Relaxed crystal structures

SmOsSi3 (I4mm), relaxed in r2SCAN:
{"group": "I4mm", "cell": {"a": 4.211, "c": 9.923}, "sites": [["Sm", "2a", 0, 0, 0], ["Os", "2a", 0, 0, 0.3422], ["Si", "2a", 0, 0, 0.5768], ["Si", "4b", 0, 0.5, 0.2351]]}

SmIrSi3 (I4mm), relaxed in r2SCAN:
{"group": "I4mm", "cell": {"a": 4.218, "c": 9.786}, "sites": [["Sm", "2a", 0, 0, 0], ["Ir", "2a", 0, 0, 0.3455], ["Si", "2a", 0, 0, 0.5852], ["Si", "4b", 0, 0.5, 0.2356]]}

PaOsSi3 (I4mm), relaxed in r2SCAN:
{"group": "I4mm", "cell": {"a": 4.162, "c": 9.86}, "sites": [["Pa", "2a", 0, 0, 0], ["Os", "2a", 0, 0, 0.3399], ["Si", "2a", 0, 0, 0.576], ["Si", "4b", 0, 0.5, 0.2289]]}

HoRhSi3 (I4mm), relaxed in r2SCAN:
{"group": "I4mm", "cell": {"a": 4.14, "c": 9.735}, "sites": [["Ho", "2a", 0, 0, 0], ["Rh", "2a", 0, 0, 0.3465], ["Si", "2a", 0, 0, 0.5839], ["Si", "4b", 0, 0.5, 0.234]]}

PaIrSi3 (I4mm), relaxed in r2SCAN:
{"group": "I4mm", "cell": {"a": 4.185, "c": 9.635}, "sites": [["Pa", "2a", 0, 0, 0], ["Ir", "2a", 0, 0, 0.3434], ["Si", "2a", 0, 0, 0.5869], ["Si", "4b", 0, 0.5, 0.2319]]}

TmRhSi3 (I4mm), relaxed in r2SCAN:
{"group": "I4mm", "cell": {"a": 4.114, "c": 9.76}, "sites": [["Tm", "2a", 0, 0, 0], ["Rh", "2a", 0, 0, 0.3454], ["Si", "2a", 0, 0, 0.5811], ["Si", "4b", 0, 0.5, 0.2318]]}
